Relaxed crystal structures

Ba3MoS6 (P63/mmc), relaxed in r2SCAN:
{"group": "P6_3/mmc", "cell": {"a": 6.847, "c": 15.043}, "sites": [["Ba", "2c", "1/3", "2/3", 0.25], ["Ba", "4f", "1/3", "2/3", 0.5621], ["Mo", "2a", 0, 0, 0], ["S", "12k", 0.1617, 0.3234, 0.0951]]}

Ba3MoS6 (Cmc21), relaxed in r2SCAN:
{"group": "Cmc2_1", "cell": {"a": 12.141, "b": 14.833, "c": 7.529}, "sites": [["Ba", "8b", 0.1967, 0.0932, 0.42], ["Ba", "4a", 0, 0.4131, 0.3598], ["Mo", "4a", 0, 0.1908, 0.0019], ["S", "8b", 0.3355, -0.0224, 0.64], ["S", "8b", 0.1458, 0.2555, 0.1178], ["S", "4a", 0, 0.0498, 0.1016], ["S", "4a", 0, 0.196, 0.7125]]}

Ba3MoS6 (Pbcn), relaxed in r2SCAN:
{"group": "Pbcn", "cell": {"a": 9.319, "b": 9.046, "c": 14.055}, "sites": [["Ba", "4c", 0, 0.0694, 0.25], ["Ba", "8d", 0.2112, 0.3643, 0.0134], ["Mo", "4c", 0, 0.5025, 0.25], ["S", "8d", 0.0402, 0.0735, 0.9493], ["S", "8d", 0.0858, 0.3571, 0.3721], ["S", "8d", 0.1814, 0.3688, 0.6771]]}

Ba3MoS6 (Cm), relaxed in r2SCAN:
{"group": "Cm", "cell": {"a": 21.938, "b": 6.296, "c": 32.466, "beta": 88.57}, "sites": [["Mo", "2a", 0, 0, 0], ["Mo", "2a", 0.25, 0, -0.001], ["Mo", "2a", 0.4999, 0, 0.0002], ["Mo", "2a", 0.7503, 0, 0.0003], ["Mo", "4b", 0.1249, 0.2499, 0.0003], ["Mo", "4b", 0.3751, 0.2511, -0.0001], ["S", "2a", 0.0813, 0, 0.0485], ["S", "2a", 0.3315, 0, 0.0475], ["S", "2a", 0.5813, 0, 0.0485], ["S", "2a", 0.8318, 0, 0.0485], ["S", "4b", 0.2067, 0.2489, 0.0481], ["S", "4b", 0.4563, 0.251, 0.0484], ["S", "2a", 0.0855, 0, 0.9522], ["S", "2a", 0.3354, 0, 0.9514], ["S", "2a", 0.585, 0, 0.9522], ["S", "2a", 0.8349, 0, 0.9517], ["S", "4b", 0.2097, 0.2519, 0.9517], ["S", "4b", 0.4601, 0.2492, 0.9517], ["S", "2a", 0.1148, 0, 0.1646], ["S", "2a", 1.0233, 0, 0.1503], ["Ba", "2a", 0.2519, 0, 0.1401], ["S", "2a", 0.39, 0, 0.1542], ["Ba", "2a", 0.5856, 0, 0.157], ["S", "2a", 0.7355, 0, 0.1538], ["Ba", "2a", 0.8832, 0, 0.1578], ["S", "2a", 0.2687, 0, 0.2319], ["S", "2a", 0.1899, 0, 0.2694], ["Ba", "2a", 0.4096, 0, 0.2499], ["S", "2a", 0.5598, 0, 0.2504], ["Ba", "2a", 0.7347, 0, 0.2532], ["S", "2a", 0.8964, 0, 0.2537], ["Ba", "2a", 1.0484, 0, 0.2518], ["S", "2a", 0.4226, 0, 0.3617], ["S", "2a", 0.3379, 0, 0.3331], ["Ba", "2a", 0.5717, 0, 0.3482], ["S", "2a", 0.7221, 0, 0.353], ["Ba", "2a", 0.8775, 0, 0.3502], ["S", "2a", 0.0586, 0, 0.3513], ["Ba", "2a", 0.2022, 0, 0.3634], ["S", "2a", 0.5967, 0, 0.4542], ["S", "2a", 0.5055, 0, 0.4394], ["Ba", "2a", 0.7336, 0, 0.4494], ["S", "2a", 0.8799, 0, 0.4512], ["Ba", "2a", 0.0325, 0, 0.4469], ["S", "2a", 0.2275, 0, 0.4577], ["Ba", "2a", 0.3673, 0, 0.4548], ["S", "2a", 0.7529, 0, 0.543], ["S", "2a", 0.6664, 0, 0.5714], ["Ba", "2a", 0.8911, 0, 0.5546], ["S", "2a", 0.0327, 0, 0.5421], ["Ba", "2a", 0.2281, 0, 0.5559], ["S", "2a", 0.3809, 0, 0.553], ["Ba", "2a", 0.5316, 0, 0.5441], ["S", "2a", 0.9265, 0, 0.6588], ["S", "2a", 0.8338, 0, 0.6463], ["Ba", "2a", 0.0667, 0, 0.6351], ["S", "2a", 0.2119, 0, 0.6542], ["Ba", "2a", 0.3846, 0, 0.6512], ["S", "2a", 0.5429, 0, 0.6452], ["Ba", "2a", 0.6912, 0, 0.664], ["S", "2a", 0.0862, 0, 0.7288], ["S", "2a", 1.0055, 0, 0.7648], ["Ba", "2a", 0.224, 0, 0.7545], ["S", "2a", 0.3775, 0, 0.7482], ["Ba", "2a", 0.5321, 0, 0.7467], ["S", "2a", 0.7152, 0, 0.7586], ["Ba", "2a", 0.864, 0, 0.7498], ["S", "2a", 0.2513, 0, 0.8531], ["S", "2a", 0.1585, 0, 0.8442], ["Ba", "2a", 0.39, 0, 0.8446], ["S", "2a", 0.5357, 0, 0.8451], ["Ba", "2a", 0.6866, 0, 0.85], ["S", "2a", 0.884, 0, 0.8453], ["Ba", "2a", 1.0204, 0, 0.8574]]}

Ba3MoS6 (C2), relaxed in r2SCAN:
{"group": "C2", "cell": {"a": 6.377, "b": 22.421, "c": 31.667, "beta": 94.65}, "sites": [["Mo", "2a", 0, 0.0005, 0], ["Mo", "2a", 0, 0.2507, 0], ["Mo", "2a", 0, 0.5, 0], ["Mo", "2a", 0, 0.7498, 0], ["Mo", "4c", 0.2493, 0.1255, 0.0001], ["Mo", "4c", 0.2485, 0.3754, 0.0002], ["S", "4c", 0.0192, 0.0835, 0.049], ["S", "4c", 0.0188, 0.3336, 0.0491], ["S", "4c", 0.0199, 0.5834, 0.0488], ["S", "4c", 0.02, 0.8333, 0.0488], ["S", "4c", 0.2687, 0.2087, 0.0492], ["S", "4c", 0.2703, 0.4585, 0.0492], ["S", "4c", 0.2709, 0.7086, 0.049], ["S", "4c", 0.2695, 0.9584, 0.0491], ["S", "4c", 0.6065, 0.155, 0.154], ["S", "4c", 0.1047, 1.0128, 0.1497], ["Ba", "4c", 0.1069, 0.1476, 0.1524], ["S", "4c", 0.2027, 0.373, 0.1521], ["Ba", "4c", 0.1004, 0.5103, 0.1485], ["S", "4c", 0.5872, 0.7876, 0.1622], ["Ba", "4c", 0.0934, 0.7941, 0.1599], ["S", "4c", 0.146, 0.4972, 0.2486], ["S", "4c", 0.6761, 0.3667, 0.249], ["Ba", "4c", 0.1532, 0.6421, 0.2527], ["S", "4c", 0.0793, 0.7804, 0.2625], ["Ba", "4c", 0.1455, 0.0042, 0.2477], ["S", "4c", 0.1487, 0.1402, 0.2498], ["Ba", "4c", 0.1668, 0.3531, 0.252], ["S", "4c", 0.69, 0.1398, 0.3505], ["S", "4c", 0.1889, 0.9966, 0.3502], ["Ba", "4c", 0.1926, 0.144, 0.349], ["S", "4c", 0.2159, 0.3677, 0.3587], ["Ba", "4c", 0.1889, 0.5048, 0.3515], ["S", "4c", 0.6096, 0.7818, 0.3434], ["Ba", "4c", 0.2038, 0.8526, 0.3531], ["S", "4c", 0.2281, 0.5105, 0.4505], ["S", "4c", 0.2324, 0.3701, 0.5421], ["Ba", "4c", 0.2275, 0.6461, 0.449], ["S", "4c", 0.2007, 0.7812, 0.4432], ["Ba", "4c", 0.227, 0.0086, 0.4511], ["S", "4c", 0.2264, 0.156, 0.4496], ["Ba", "4c", 0.2115, 0.3024, 0.4496]]}

Ba3MoS6 (P1), relaxed in r2SCAN:
{"group": "P1", "cell": {"a": 11.713, "b": 6.371, "c": 31.681, "alpha": 90.46, "beta": 93.89, "gamma": 74.29}, "sites": [["Mo", "1a", 0, 0, 0], ["Mo", "1a", 0.0008, 0.5005, 0.0008], ["Mo", "1a", 0.2497, 0.1262, -0.0007], ["Mo", "1a", 0.2501, 0.6254, -0.001], ["Mo", "1a", 0.5008, 0.25, -0.0006], ["Mo", "1a", 0.5004, 0.7505, -0.0001], ["Mo", "1a", 0.7507, 0.3755, 0.0006], ["Mo", "1a", 0.7511, 0.8746, 0.0011], ["S", "1a", 0.3498, 0.8432, 0.1361], ["S", "1a", 0.1775, 0.4147, 0.0483], ["S", "1a", 0.4249, 0.0416, 0.048], ["S", "1a", 0.4257, 0.5381, 0.0482], ["S", "1a", 0.6748, 0.1658, 0.0495], ["S", "1a", 0.6748, 0.6642, 0.0493], ["S", "1a", 0.9267, 0.288, 0.0495], ["S", "1a", 0.9271, 0.7898, 0.0497], ["S", "1a", 0.1761, 0.9137, 1.0478], ["S", "1a", 0.1552, 0.4211, 0.9506], ["S", "1a", 0.4078, 0.0442, 0.9504], ["S", "1a", 0.4082, 0.545, 0.9507], ["S", "1a", 0.6595, 0.1674, 0.9519], ["S", "1a", 0.6582, 0.6707, 0.9518], ["S", "1a", 0.9071, 0.2969, 0.9519], ["S", "1a", 0.9067, 0.7934, 0.9519], ["Ba", "1a", -0.0265, 0.1107, 0.1911], ["Ba", "1a", 0.3335, 0.941, 0.2316], ["Ba", "1a", 0.722, 0.7332, 0.2522], ["Ba", "1a", 0.1155, 0.549, 0.2878], ["Ba", "1a", 0.5599, 0.3493, 0.1624], ["Ba", "1a", 0.8906, 0.1602, 0.3389], ["Ba", "1a", 0.2848, 0.9668, 0.3708], ["Ba", "1a", 0.6759, 0.7725, 0.4003], ["Ba", "1a", 0.0616, 0.5791, 0.4268], ["Ba", "1a", 0.5169, 0.3482, 0.3164], ["Ba", "1a", 0.845, 0.1909, 0.4859], ["Ba", "1a", 0.2291, 0.9994, 0.5129], ["Ba", "1a", 0.6211, 0.8046, 0.5419], ["Ba", "1a", 0.0126, 0.6112, 0.572], ["Ba", "1a", 0.453, 0.3858, 0.4569], ["Ba", "1a", 0.7892, 0.2236, 0.6281], ["Ba", "1a", 0.1836, 1.03, 0.6599], ["Ba", "1a", 0.3983, 0.4178, 0.5986], ["Ba", "1a", 0.9586, 0.6413, 0.7109], ["Ba", "1a", 0.3523, 0.4569, 0.7467], ["Ba", "1a", 0.5572, -0.158, 0.6824], ["Ba", "1a", 0.1004, 1.0801, 0.8077], ["Ba", "1a", 0.5133, 0.8406, 0.8362], ["Ba", "1a", 0.7412, 0.2478, 0.7674], ["S", "1a", 0.1108, 1.0568, 0.2854], ["S", "1a", 0.5097, 0.8529, 0.3154], ["S", "1a", 0.8893, 0.6614, 0.3405], ["S", "1a", 0.2884, 0.4649, 0.3709], ["S", "1a", 0.6774, 0.2723, 0.4009], ["S", "1a", 0.0608, 1.0793, 0.4262], ["S", "1a", 0.4521, 0.8863, 0.4566], ["S", "1a", 0.845, 0.691, 0.486], ["S", "1a", 0.2292, 0.4993, 0.5127], ["S", "1a", 0.622, 0.304, 0.5422], ["S", "1a", 0.0133, 0.1111, 0.5726], ["S", "1a", 0.3968, 0.9181, 0.5978], ["S", "1a", 0.7857, 0.7255, 0.6279], ["S", "1a", 0.185, 0.5289, 0.6583], ["S", "1a", 0.5646, 0.3372, 0.6834], ["S", "1a", 0.9634, 0.1338, 0.7134], ["S", "1a", 0.3511, 0.9629, 0.7496], ["S", "1a", 0.7039, 0.7521, 0.7669], ["S", "1a", 0.8483, 0.0633, 0.8539], ["S", "1a", 0.1555, -0.0791, 0.9504], ["S", "1a", 0.2818, 0.5855, 0.8378], ["S", "1a", 0.5524, 0.3296, 0.8408], ["S", "1a", 0.7233, 0.3546, 0.8617], ["S", "1a", -0.1274, 0.6191, 0.7973], ["S", "1a", 0.128, 0.5827, 0.7997], ["S", "1a", 0.946, 0.6077, 0.199], ["S", "1a", 0.7919, 0.6052, 0.1611], ["S", "1a", 0.5214, 0.8601, 0.1578], ["S", "1a", 0.2013, 0.5754, 0.2014], ["S", "1a", 0.2265, 0.1346, 0.1461], ["S", "1a", 0.7226, 0.2274, 0.2491], ["S", "1a", 0.3696, 0.4382, 0.2318]]}

Ba3MoS6 (P1), relaxed in r2SCAN:
{"group": "P1", "cell": {"a": 10.655, "b": 6.401, "c": 33.485, "alpha": 91.05, "beta": 88.95, "gamma": 90.41}, "sites": [["Mo", "1a", 0, 0, 0], ["Mo", "1a", -0.0006, 0.5001, 0.0007], ["Mo", "1a", 0.2503, 0.25, 0.001], ["Mo", "1a", 0.2505, 0.7504, 0.0015], ["Mo", "1a", 0.5003, 0.0004, 0.0012], ["Mo", "1a", 0.5001, 0.4999, 0.0011], ["Mo", "1a", 0.75, 0.2502, 0.0012], ["Mo", "1a", 0.7503, 0.7498, 0.0007], ["S", "1a", 0.3298, 0.0059, 0.0481], ["S", "1a", 0.3298, 0.5043, 0.0481], ["S", "1a", 0.5795, 0.2553, 0.0481], ["S", "1a", 0.58, 0.7544, 0.0479], ["S", "1a", 0.831, 0.0043, 0.0473], ["S", "1a", 0.8295, 0.5055, 0.0478], ["S", "1a", 1.0788, 0.2537, 0.0475], ["S", "1a", 1.0783, 0.7556, 0.0475], ["S", "1a", 0.3356, -0.0045, 0.9544], ["S", "1a", 0.3345, 0.4963, 0.9545], ["S", "1a", 0.585, 0.2457, 0.9542], ["S", "1a", 0.5847, 0.7462, 0.9542], ["S", "1a", 0.8337, -0.0033, 0.9538], ["S", "1a", 0.834, 0.4947, 0.954], ["S", "1a", 1.0857, 0.2475, 0.9537], ["S", "1a", 1.0866, 0.7447, 0.954], ["Ba", "1a", -0.0088, -0.019, 0.1482], ["Ba", "1a", 0.7146, 0.4839, 0.1868], ["Ba", "1a", 0.4186, -0.0389, 0.2094], ["Ba", "1a", 0.1184, 0.4854, 0.2435], ["Ba", "1a", 0.8329, -0.0172, 0.2807], ["Ba", "1a", 0.5323, 0.478, 0.3082], ["Ba", "1a", 0.2307, -0.0112, 0.333], ["Ba", "1a", 0.931, 0.4896, 0.3661], ["Ba", "1a", 0.6259, -0.0102, 0.3961], ["Ba", "1a", 0.3261, 0.4959, 0.425], ["Ba", "1a", 0.0286, -0.0021, 0.4558], ["Ba", "1a", 0.7281, 0.4999, 0.486], ["Ba", "1a", 0.4269, 0.0047, 0.5149], ["Ba", "1a", 0.1264, 0.5067, 0.5452], ["Ba", "1a", 0.8288, 0.0087, 0.576], ["Ba", "1a", 0.5291, 0.5147, 0.6048], ["Ba", "1a", 0.2241, 0.015, 0.6348], ["Ba", "1a", 0.924, 0.5158, 0.6679], ["Ba", "1a", 0.6226, 0.0266, 0.6928], ["Ba", "1a", 0.3227, 0.5218, 0.7202], ["Ba", "1a", 0.0365, 0.0192, 0.7572], ["Ba", "1a", 0.7371, 0.5435, 0.7921], ["Ba", "1a", 0.4403, 0.0203, 0.8143], ["Ba", "1a", 0.1622, 0.5209, 0.8514], ["S", "1a", 0.1173, -0.0113, 0.2435], ["S", "1a", 0.8238, 0.4828, 0.2773], ["S", "1a", 0.5248, -0.0233, 0.3058], ["S", "1a", 0.2272, 0.4893, 0.3342], ["S", "1a", 0.9293, -0.0108, 0.3674], ["S", "1a", 0.6289, 0.4895, 0.3965], ["S", "1a", 0.327, -0.0039, 0.4249], ["S", "1a", 0.0281, 0.4979, 0.4556], ["S", "1a", 0.7275, -0.0002, 0.4861], ["S", "1a", 0.4274, 0.5048, 0.515], ["S", "1a", 0.1267, 0.0067, 0.5454], ["S", "1a", 0.8278, 0.5085, 0.5763], ["S", "1a", 0.5259, 0.015, 0.6046], ["S", "1a", 0.2252, 0.5154, 0.6336], ["S", "1a", 0.9277, 0.0153, 0.6668], ["S", "1a", 0.6302, 0.5279, 0.6953], ["S", "1a", 0.331, 0.0219, 0.7237], ["S", "1a", 0.0376, 0.5161, 0.7579], ["S", "1a", 0.168, 1.0156, 0.8432], ["S", "1a", 0.969, 1.0272, 0.851], ["S", "1a", 0.9057, 0.7328, 0.8655], ["S", "1a", 0.4278, 0.5216, 0.8017], ["S", "1a", 0.4549, 0.5956, 0.8618], ["S", "1a", 0.7243, 0.044, 0.7793], ["S", "1a", 0.7011, 0.1443, 0.8389], ["S", "1a", 0.9867, 0.4862, 0.1573], ["S", "1a", 0.1858, 0.4736, 0.1501], ["S", "1a", 0.2492, 0.7696, 0.1371], ["S", "1a", 0.7289, -0.017, 0.1991], ["S", "1a", 0.6961, 0.9067, 0.1394], ["S", "1a", 0.4307, 0.4606, 0.2217], ["S", "1a", 0.4539, 0.3586, 0.1622]]}

Ba3MoS6 (P1), relaxed in r2SCAN:
{"group": "P1", "cell": {"a": 10.604, "b": 6.391, "c": 34.169, "alpha": 92.46, "beta": 83.4, "gamma": 90.25}, "sites": [["Mo", "1a", 0, 0, 0.001], ["Mo", "1a", -0.0001, 0.4993, 0.0015], ["Mo", "1a", 0.25, 0.2495, 0.0014], ["Mo", "1a", 0.2502, 0.7487, 0.0016], ["Mo", "1a", 0.5004, -0.0006, 0.0016], ["Mo", "1a", 0.5001, 0.4996, 0.0014], ["Mo", "1a", 0.75, 0.2494, 0.0011], ["Mo", "1a", 0.7501, 0.7506, 0.001], ["S", "1a", 0.3148, 0.0103, 0.048], ["S", "1a", 0.3151, 0.5091, 0.0478], ["S", "1a", 0.5654, 0.2612, 0.0477], ["S", "1a", 0.5659, 0.76, 0.0477], ["S", "1a", 0.8153, 0.0109, 0.0472], ["S", "1a", 0.8142, 0.5103, 0.0475], ["S", "1a", 0.0647, 0.2592, 0.0477], ["S", "1a", 0.0645, 0.7611, 0.0478], ["S", "1a", 0.3496, 0.9887, 0.9553], ["S", "1a", 0.349, 0.489, 0.9553], ["S", "1a", 0.5989, 0.2385, 0.955], ["S", "1a", 0.5986, 0.7394, 0.955], ["S", "1a", 0.8494, 0.9899, 0.9546], ["S", "1a", 0.8495, 0.4897, 0.9547], ["S", "1a", 0.0995, 0.2403, 0.9549], ["S", "1a", 0.0997, 0.7383, 0.955], ["Ba", "1a", 1.1477, 0.9319, 0.1521], ["Ba", "1a", 0.7949, 0.4175, 0.1923], ["Ba", "1a", 0.5085, 0.9222, 0.2173], ["Ba", "1a", 0.2159, 0.446, 0.2466], ["Ba", "1a", 0.903, 0.9448, 0.2825], ["Ba", "1a", 0.5913, 0.4522, 0.3119], ["Ba", "1a", 0.2853, 0.962, 0.3364], ["Ba", "1a", 0.9734, 0.4659, 0.368], ["Ba", "1a", 0.6621, 0.9732, 0.3984], ["Ba", "1a", 0.3518, 0.4812, 0.427], ["Ba", "1a", 0.0444, 0.987, 0.4569], ["Ba", "1a", 0.7351, 0.4938, 0.4876], ["Ba", "1a", 0.4246, 0.001, 0.5153], ["Ba", "1a", 0.1153, 0.5079, 0.546], ["Ba", "1a", 0.8079, 0.0137, 0.5758], ["Ba", "1a", 0.4976, 0.5217, 0.6045], ["Ba", "1a", 0.1863, 0.0289, 0.6349], ["Ba", "1a", 0.8744, 0.5329, 0.6665], ["Ba", "1a", 0.5684, 0.0426, 0.6909], ["Ba", "1a", 0.2566, 0.55, 0.7204], ["Ba", "1a", -0.056, 0.049, 0.7562], ["Ba", "1a", 0.6514, 0.5726, 0.7856], ["Ba", "1a", 0.3646, 0.0773, 0.8106], ["Ba", "1a", 0.0119, 0.5638, 0.8511], ["S", "1a", 0.2032, 0.9484, 0.2438], ["S", "1a", 0.8974, 0.4427, 0.2782], ["S", "1a", 0.593, 0.9514, 0.3091], ["S", "1a", 0.276, 0.4624, 0.3382], ["S", "1a", 0.9741, 0.9656, 0.368], ["S", "1a", 0.6645, 0.4736, 0.4002], ["S", "1a", 0.3528, 0.981, 0.4257], ["S", "1a", 0.0439, 0.487, 0.4572], ["S", "1a", 0.7362, -0.0063, 0.487], ["S", "1a", 0.4235, 0.5012, 0.5159], ["S", "1a", 0.1158, 0.0078, 0.5457], ["S", "1a", 0.8069, 0.5139, 0.5771], ["S", "1a", 0.4952, 0.0212, 0.6026], ["S", "1a", 0.1856, 0.5292, 0.6348], ["S", "1a", 0.8837, 0.0326, 0.6646], ["S", "1a", 0.5667, 0.5434, 0.6938], ["S", "1a", 0.2623, 0.0521, 0.7246], ["S", "1a", -0.0434, 0.5467, 0.7591], ["S", "1a", 0.0597, 0.0554, 0.8417], ["S", "1a", 0.8608, 0.1019, 0.8495], ["S", "1a", 0.767, 0.8281, 0.8624], ["S", "1a", 0.2991, 0.5763, 0.8094], ["S", "1a", 0.3964, 0.6439, 0.8591], ["S", "1a", 0.6369, 0.0631, 0.7735], ["S", "1a", 0.5153, 0.3995, 0.8643], ["S", "1a", 1.0996, 0.441, 0.1615], ["S", "1a", 0.2984, 0.3939, 0.153], ["S", "1a", 0.3924, 0.6679, 0.1405], ["S", "1a", 0.8601, 0.9187, 0.1936], ["S", "1a", 0.7634, 0.8504, 0.1438], ["S", "1a", 0.5227, 0.4316, 0.2293], ["S", "1a", 0.6443, 0.0944, 0.1384]]}

Ba3MoS6 (P-1), relaxed in r2SCAN:
{"group": "P-1", "cell": {"a": 9.054, "b": 9.029, "c": 8.923, "alpha": 99.72, "beta": 87.37, "gamma": 64.46}, "sites": [["Mo", "2i", 0.135, 0.8764, 0.0376], ["S", "2i", 0.1064, 0.1365, 0.9823], ["S", "2i", 0.3779, 0.7544, 0.8663], ["S", "2i", 0.2215, 0.581, 0.1094], ["S", "2i", 0.1715, 0.9668, 0.2875], ["S", "2i", 0.5733, 0.8698, 0.4665], ["S", "2i", 0.9155, 0.4728, 0.4362], ["Ba", "2i", 0.529, 0.6266, 0.1899], ["Ba", "2i", 0.2754, 0.2652, 0.2443], ["Ba", "2i", 0.9318, 0.8098, 0.3693]]}

Ba2MoS4 (Pnma), relaxed in r2SCAN:
{"group": "Pnma", "cell": {"a": 9.147, "b": 6.88, "c": 12.517}, "sites": [["Ba", "4c", 0.6264, 0.25, 0.4256], ["Ba", "4c", 0.9822, 0.25, 0.6749], ["Mo", "4c", 0.2176, 0.25, 0.4277], ["S", "4c", 0.969, 0.25, 0.4108], ["S", "4c", 0.3168, 0.25, 0.5959], ["S", "8d", 0.3265, 0.9897, 0.3513]]}

Ba3MoS6 (P1), relaxed in r2SCAN:
{"group": "P1", "cell": {"a": 10.601, "b": 6.394, "c": 34.959, "alpha": 90.13, "beta": 89.32, "gamma": 90.01}, "sites": [["Mo", "1a", 0, 0.88, 0.001], ["Mo", "1a", 0, 0.3798, 0.0009], ["Mo", "1a", 0.2502, 0.1302, 0.0008], ["Mo", "1a", 0.2503, 0.6298, 0.0006], ["Mo", "1a", 0.5005, 0.8799, 0.0008], ["Mo", "1a", 0.5001, 0.38, 0.001], ["Mo", "1a", 0.7501, 0.1302, 0.0015], ["Mo", "1a", 0.75, 0.6295, 0.0017], ["S", "1a", 0.3307, 0.8806, 0.0453], ["S", "1a", 0.33, 0.3807, 0.0458], ["S", "1a", 0.5797, 0.1303, 0.0461], ["S", "1a", 0.5794, 0.6306, 0.0462], ["S", "1a", 0.8309, 0.8807, 0.0464], ["S", "1a", 0.8311, 0.3801, 0.0464], ["S", "1a", 0.0806, 0.1306, 0.046], ["S", "1a", 0.0809, 0.6303, 0.0457], ["S", "1a", 0.3344, 0.8797, 0.9557], ["S", "1a", 0.3344, 0.3791, 0.9558], ["S", "1a", 0.5847, 0.1298, 0.9561], ["S", "1a", 0.5849, 0.629, 0.9562], ["S", "1a", 0.8326, 0.8785, 0.9569], ["S", "1a", 0.8331, 0.3799, 0.9564], ["S", "1a", 0.0836, 0.1293, 0.956], ["S", "1a", 0.0835, 0.6295, 0.9558], ["Ba", "1a", 0.9927, 1.1237, 0.1652], ["Ba", "1a", 0.696, 0.6351, 0.1996], ["Ba", "1a", 0.4108, 1.1245, 0.2243], ["Ba", "1a", 0.1218, 0.6356, 0.2571], ["Ba", "1a", 0.8241, 1.1314, 0.2891], ["Ba", "1a", 0.5221, 0.6298, 0.3151], ["Ba", "1a", 0.2238, 1.1329, 0.3417], ["Ba", "1a", 0.9215, 0.632, 0.3721], ["Ba", "1a", 0.62, 1.1316, 0.4007], ["Ba", "1a", 0.3216, 0.633, 0.429], ["Ba", "1a", 0.023, 1.1329, 0.4581], ["Ba", "1a", 0.7231, 0.633, 0.4871], ["Ba", "1a", 0.423, 0.1339, 0.5151], ["Ba", "1a", 0.1232, 0.634, 0.5441], ["Ba", "1a", 0.8245, 0.1339, 0.5731], ["Ba", "1a", 0.526, 0.6353, 0.6014], ["Ba", "1a", 0.2247, 0.1349, 0.6302], ["Ba", "1a", 0.9225, 0.634, 0.6604], ["Ba", "1a", 0.624, 0.137, 0.687], ["Ba", "1a", 0.3221, 0.6355, 0.7132], ["Ba", "1a", 0.0241, 0.1313, 0.7451], ["Ba", "1a", 0.7355, 0.6423, 0.7775], ["Ba", "1a", 0.45, 0.1317, 0.8026], ["Ba", "1a", 0.1524, 0.6434, 0.837], ["S", "1a", 0.1124, 1.1336, 0.2535], ["S", "1a", 0.8198, 0.6315, 0.2848], ["S", "1a", 0.5188, 1.1293, 0.3143], ["S", "1a", 0.2175, 0.6327, 0.343], ["S", "1a", 0.9231, 1.1317, 0.3725], ["S", "1a", 0.6234, 0.6316, 0.4017], ["S", "1a", 0.3213, 1.133, 0.4285], ["S", "1a", 0.0226, 0.6329, 0.4581], ["S", "1a", 0.7234, 0.133, 0.4869], ["S", "1a", 0.4227, 0.6339, 0.5153], ["S", "1a", 0.1235, 0.134, 0.5442], ["S", "1a", 0.8247, 0.6339, 0.5737], ["S", "1a", 0.5226, 0.1353, 0.6005], ["S", "1a", 0.2231, 0.6352, 0.6298], ["S", "1a", 0.9286, 0.1342, 0.6592], ["S", "1a", 0.6272, 0.6375, 0.6879], ["S", "1a", 0.3264, 0.1354, 0.7175], ["S", "1a", 0.0337, 0.6333, 0.7486], ["S", "1a", 0.1661, 0.1498, 0.8332], ["S", "1a", 0.9715, 0.225, 0.832], ["S", "1a", 0.8742, 1.0616, 0.8724], ["S", "1a", 0.4258, 0.6353, 0.7933], ["S", "1a", 0.4446, 0.7057, 0.8515], ["S", "1a", 0.7169, 0.1413, 0.7693], ["S", "1a", 0.8707, 0.7529, 0.8573], ["S", "1a", 0.9794, 0.6172, 0.1687], ["S", "1a", 0.1741, 0.5426, 0.1703], ["S", "1a", 0.2719, 0.7051, 0.1298], ["S", "1a", 0.7208, 1.1315, 0.2093], ["S", "1a", 0.6985, 1.0644, 0.1512], ["S", "1a", 0.4291, 0.6255, 0.2328], ["S", "1a", 0.2743, 1.0143, 0.1447]]}

Ba3MoS6 (P21/c), relaxed in r2SCAN:
{"group": "P2_1/c", "cell": {"a": 8.98, "b": 11.808, "c": 11.471, "beta": 106.1}, "sites": [["Ba", "4e", 0.1119, 0.2298, 0.2681], ["Ba", "4e", 0.2225, 0.6013, 0.0354], ["Ba", "4e", 0.225, 0.5052, 0.4682], ["Mo", "4e", 0.4705, 0.6453, 0.7852], ["S", "4e", 0.0081, 0.6822, 0.5077], ["S", "4e", 0.0328, 0.0079, 0.6951], ["S", "4e", 0.2937, 0.7354, 0.3092], ["S", "4e", 0.3168, 0.1716, 0.5728], ["S", "4e", 0.392, 0.0281, 0.297], ["S", "4e", 0.4839, 0.1714, 0.8936]]}
